Relaxed surfaces of FeTa2N3 (P63/mmc)

Miller indices refer to the conventional cell with roughly a = 3.0 Å, c = 16.0 Å. A slab's termination, or an adsorbate's site, needn't be the most stable one. Unless it was free, the lattice is the bulk crystal's, which may come from another functional.

A (0001) slab (8 Fe, 24 N and 16 Ta atoms), relaxed in r2SCAN with the first 20 atoms held:
48
Lattice="2.9754 0 0 0 10.2963 0 0 0 31.0138" pbc="T T F"
Ta 0 1.712 12.913
Ta 1.488 4.286 12.917
Ta 0 6.86 12.913
Ta 1.488 9.434 12.917
N 1.488 0.852 14.217
N 0 3.432 14.235
N 1.488 6 14.217
N 0 8.58 14.235
Fe 0 0.014 15.505
Fe 1.488 2.56 15.508
Fe 0 5.162 15.505
Fe 1.488 7.709 15.508
N 0 1.722 16.797
N 1.488 4.29 16.779
N 0 6.87 16.797
N 1.488 9.438 16.779
Ta 1.488 0.862 18.1
Ta 0 3.437 18.097
Ta 1.488 6.01 18.1
Ta 0 8.585 18.097
Fe 0 5.024 7.847
Fe 0 10.172 7.847
N 1.488 0.835 8.726
N 1.488 5.983 8.726
N 0 3.415 8.818
N 0 8.563 8.818
Ta 0 1.726 9.981
Ta 0 6.874 9.981
Ta 1.488 4.274 10.07
Ta 1.488 9.422 10.07
N 1.488 0.861 11.485
N 0 3.425 11.506
N 1.488 6.009 11.485
N 0 8.573 11.506
N 0 1.713 19.529
N 1.488 4.297 19.508
N 0 6.861 19.529
N 1.488 9.446 19.508
Ta 0 3.449 20.944
Ta 0 8.597 20.944
Ta 1.488 0.848 21.032
Ta 1.488 5.996 21.032
N 1.488 4.307 22.195
N 1.488 9.455 22.195
N 0 1.739 22.288
N 0 6.887 22.288
Fe 1.488 2.698 23.167
Fe 1.488 7.846 23.167

A (0001) slab (8 Fe, 24 N and 16 Ta atoms), relaxed in r2SCAN with the first 16 atoms held:
48
Lattice="2.9754 0 0 0 10.2963 0 0 0 29.7466" pbc="T T F"
Ta 0 1.712 12.916
Ta 1.488 4.286 12.92
Ta 0 6.86 12.916
Ta 1.488 9.434 12.92
N 1.488 0.852 14.22
N 0 3.432 14.238
N 1.488 6 14.22
N 0 8.58 14.238
Fe 0 0.014 15.508
Fe 1.488 2.56 15.511
Fe 0 5.162 15.508
Fe 1.488 7.709 15.511
N 0 1.722 16.8
N 1.488 4.29 16.782
N 0 6.87 16.8
N 1.488 9.438 16.782
Fe 1.488 2.464 7.582
Fe 0 5.111 7.581
Fe 1.488 7.613 7.582
Fe 0 10.259 7.581
N 1.488 0.849 8.738
N 0 3.432 8.676
N 1.488 5.997 8.738
N 0 8.58 8.676
Ta 0 1.716 10.047
Ta 1.488 4.289 10.04
Ta 0 6.865 10.047
Ta 1.488 9.437 10.04
N 1.488 0.853 11.478
N 0 3.431 11.473
N 1.488 6.001 11.478
N 0 8.579 11.473
Ta 1.488 0.86 18.102
Ta 0 3.435 18.096
Ta 1.488 6.008 18.102
Ta 0 8.583 18.096
N 0 1.717 19.5
N 1.488 4.289 19.496
N 0 6.866 19.5
N 1.488 9.437 19.496
Ta 1.488 0.856 21.06
Ta 0 3.43 21.055
Ta 1.488 6.005 21.06
Ta 0 8.578 21.055
N 0 1.718 22.075
N 1.488 4.291 22.072
N 0 6.867 22.075
N 1.488 9.439 22.072

A (10-10) slab (8 Fe, 24 N and 16 Ta atoms), relaxed in r2SCAN with the first 24 atoms held:
48
Lattice="2.9754 0 0 0 16.1168 0 0 0 26.0454" pbc="T T F"
Ta 0 2.593 10.874
Ta 0 5.465 10.874
N 0 9.348 10.884
N 0 12.088 10.881
N 0 14.827 10.884
Fe 1.488 -0.002 11.722
Fe 1.488 8.06 11.722
N 0 1.272 12.594
N 0 4.029 12.593
N 0 6.787 12.594
Ta 0 10.649 12.598
Ta 0 13.527 12.598
Ta 1.488 2.59 13.447
Ta 1.488 5.468 13.447
N 1.488 9.33 13.452
N 1.488 12.088 13.453
N 1.488 14.845 13.452
Fe 0 0.002 14.323
Fe 0 8.057 14.323
N 1.488 1.29 15.162
N 1.488 4.029 15.164
N 1.488 6.769 15.162
Ta 1.488 10.652 15.172
Ta 1.488 13.523 15.172
Ta 0 10.629 7.61
Ta 0 13.546 7.61
N 1.488 9.339 8.218
N 1.488 14.836 8.218
N 1.488 12.088 8.352
Fe 0 0.046 9.282
Fe 0 8.013 9.282
N 1.488 1.292 9.991
N 1.488 6.766 9.991
Ta 1.488 10.658 10.052
Ta 1.488 13.518 10.052
N 1.488 4.029 10.312
N 0 12.088 15.733
Ta 0 2.599 15.994
Ta 0 5.459 15.994
N 0 9.35 16.054
N 0 14.825 16.054
Fe 1.488 8.104 16.763
Fe 1.488 16.071 16.763
N 0 4.029 17.694
N 0 1.28 17.828
N 0 6.778 17.828
Ta 1.488 2.57 18.436
Ta 1.488 5.488 18.436

A (10-12) slab (24 Fe, 72 N and 48 Ta atoms), relaxed in r2SCAN:
144
Lattice="2.9754 0 0 0 33.8381 0 0 0 29.6561" pbc="T T F"
N 1.488 8.804 7.391
N 1.488 25.723 7.391
Ta 0 15.686 7.961
Ta 0 32.605 7.961
N 1.488 0.076 8.096
N 1.488 16.995 8.096
Ta 0 7.811 8.246
Ta 0 24.73 8.246
Fe 1.488 10.437 8.382
Fe 1.488 27.356 8.382
N 1.488 6.305 8.623
N 1.488 23.224 8.623
Ta 0 12.839 8.75
Ta 0 29.758 8.75
Fe 0 2.033 8.896
N 1.488 3.471 8.932
Fe 0 18.952 8.896
N 1.488 20.39 8.932
N 1.488 14.427 9.09
N 1.488 31.346 9.09
Ta 0 4.897 9.491
Ta 0 21.816 9.491
N 1.488 11.761 9.818
N 1.488 28.68 9.818
N 0 8.905 9.893
N 0 25.824 9.893
Ta 1.488 16.311 10.316
Ta 1.488 33.23 10.316
N 0 0.863 10.673
N 0 17.782 10.673
Fe 1.488 2.447 10.916
Fe 1.488 19.366 10.916
N 0 6.43 11.032
N 0 23.349 11.032
Fe 0 10.763 11.077
Fe 0 27.682 11.077
Ta 1.488 8.004 11.156
Ta 1.488 13.553 11.166
Ta 1.488 24.923 11.156
Ta 1.488 30.473 11.166
N 0 3.877 11.504
N 0 20.796 11.504
N 0 15.184 11.56
N 0 32.103 11.56
Ta 1.488 5.321 12.08
Ta 1.488 22.24 12.08
N 1.488 9.781 12.308
N 1.488 26.7 12.308
N 0 12.551 12.359
N 0 29.47 12.359
Ta 0 0.17 12.728
Ta 0 17.089 12.728
N 1.488 1.674 13.119
N 1.488 18.593 13.119
N 1.488 7.227 13.262
N 1.488 24.146 13.262
Fe 0 3.111 13.572
Ta 0 8.843 13.592
Fe 1.488 11.537 13.555
Ta 0 14.323 13.619
Fe 0 20.03 13.572
Ta 0 25.762 13.592
Fe 1.488 28.456 13.555
Ta 0 31.242 13.618
N 1.488 15.953 13.987
N 1.488 32.872 13.987
N 1.488 4.597 14.067
N 1.488 21.516 14.067
Ta 0 6.118 14.508
Ta 0 23.037 14.508
N 0 10.645 14.815
N 1.488 13.324 14.841
N 0 27.564 14.815
N 1.488 30.243 14.841
Ta 1.488 0.932 15.148
Ta 1.488 17.851 15.148
N 0 2.452 15.589
N 0 19.371 15.589
N 0 8.015 15.669
N 0 24.934 15.669
Ta 1.488 9.646 16.038
Ta 1.488 26.565 16.038
Fe 1.488 3.939 16.084
Fe 0 12.431 16.101
Ta 1.488 15.126 16.065
Fe 1.488 20.858 16.084
Fe 0 29.35 16.101
Ta 1.488 32.045 16.065
N 0 16.742 16.394
N 0 33.661 16.394
N 0 5.376 16.537
N 0 22.295 16.537
Ta 1.488 6.88 16.928
Ta 1.488 23.799 16.928
N 1.488 11.417 17.297
N 0 14.187 17.348
N 1.488 28.337 17.297
N 0 31.106 17.348
Ta 0 1.729 17.576
Ta 0 18.648 17.576
N 1.488 8.785 18.096
N 1.488 25.704 18.096
N 1.488 3.173 18.152
N 1.488 20.092 18.152
Ta 0 10.415 18.49
Ta 0 15.965 18.5
Ta 0 27.334 18.491
Ta 0 32.884 18.5
N 1.488 0.62 18.625
Fe 1.488 13.205 18.579
N 1.488 17.539 18.625
Fe 1.488 30.125 18.579
Fe 0 4.603 18.74
Fe 0 21.522 18.74
N 1.488 6.186 18.983
N 1.488 23.105 18.983
Ta 0 7.658 19.34
Ta 0 24.577 19.34
N 0 12.208 19.838
N 1.488 15.064 19.763
N 0 29.127 19.838
N 1.488 31.983 19.763
Ta 1.488 2.152 20.165
Ta 1.488 19.071 20.165
N 0 9.541 20.566
N 0 26.46 20.566
N 0 3.579 20.724
N 0 20.498 20.724
Fe 1.488 5.017 20.76
Fe 1.488 21.936 20.76
Ta 1.488 11.129 20.906
Ta 1.488 28.048 20.906
N 0 0.745 21.033
N 0 17.664 21.033
Fe 0 13.532 21.274
Fe 0 30.451 21.274
Ta 1.488 16.158 21.41
Ta 1.488 33.077 21.41
N 0 6.974 21.56
N 0 23.893 21.56
Ta 1.488 8.283 21.695
Ta 1.488 25.202 21.695
N 0 15.164 22.265
N 0 32.083 22.265

A (10-14) slab (16 Fe, 48 N and 32 Ta atoms, net moment 2.3 μB), relaxed in r2SCAN:
96
Lattice="2.9754 0 0 0 19.125 0 0 0 31.5981" pbc="T T F"
N 1.488 11.816 7.605
N 1.488 18.063 7.608
Ta 0 16.598 7.656
N 0 2.465 8.052
Ta 1.488 1.03 8.224
Fe 1.488 4.17 8.227
N 0 5.696 8.166
Fe 1.488 13.631 8.178
Ta 1.488 7.2 8.384
Ta 0 11.101 8.738
N 1.488 15.69 8.8
N 1.488 9.362 8.964
N 0 13.097 9.636
N 0 0.297 9.706
Ta 1.488 17.762 9.775
Ta 0 2.406 10.318
N 1.488 3.959 10.303
Fe 0 5.514 10.343
Fe 0 15.071 10.333
N 1.488 7.091 10.372
Ta 0 8.71 10.406
N 0 10.805 11.091
Ta 1.488 12.46 11.052
N 0 17.088 11.153
N 1.488 1.683 11.83
N 1.488 14.46 11.785
Ta 0 0.005 11.911
Ta 1.488 3.823 12.478
N 0 5.383 12.498
Fe 1.488 6.945 12.468
Fe 1.488 16.422 12.547
N 0 8.479 12.573
Ta 1.488 10.044 12.599
Ta 0 13.835 13.229
N 1.488 12.171 13.279
N 1.488 18.48 13.325
Ta 1.488 1.406 14.045
N 0 3.081 13.979
N 0 15.871 13.969
Ta 0 5.217 14.645
N 1.488 6.782 14.653
Fe 0 8.314 14.715
N 1.488 9.858 14.742
Fe 0 17.877 14.728
Ta 0 11.419 14.777
Ta 1.488 15.219 15.397
N 0 0.774 15.471
N 0 13.548 15.451
N 1.488 4.468 16.147
N 1.488 17.242 16.127
Ta 0 2.796 16.202
Ta 1.488 6.596 16.821
Fe 1.488 0.138 16.87
N 0 8.158 16.856
Fe 1.488 9.701 16.883
N 0 11.234 16.945
Ta 1.488 12.799 16.953
N 1.488 2.144 17.629
N 1.488 14.934 17.619
Ta 0 16.609 17.553
N 0 5.845 18.319
N 0 18.66 18.273
Ta 1.488 4.181 18.369
Ta 0 7.971 18.999
N 1.488 9.536 19.025
Fe 0 1.593 19.051
Fe 0 11.07 19.13
N 1.488 12.632 19.1
Ta 0 14.193 19.12
Ta 1.488 18.01 19.687
N 0 3.555 19.814
N 0 16.332 19.768
N 1.488 0.928 20.445
Ta 0 5.556 20.546
N 1.488 7.21 20.507
Ta 1.488 9.305 21.192
N 0 10.925 21.226
Fe 1.488 2.945 21.265
Fe 1.488 12.502 21.256
N 0 14.056 21.295
Ta 1.488 15.61 21.28
Ta 0 0.254 21.823
N 1.488 17.718 21.892
N 1.488 4.918 21.962
N 0 8.654 22.634
N 0 2.325 22.798
Ta 1.488 6.915 22.86
Ta 0 10.816 23.214
Fe 0 4.384 23.42
N 1.488 12.32 23.433
Fe 0 13.845 23.371
Ta 0 16.986 23.374
N 1.488 15.551 23.546
Ta 1.488 1.418 23.942
N 0 6.2 23.993
N 0 19.077 23.99
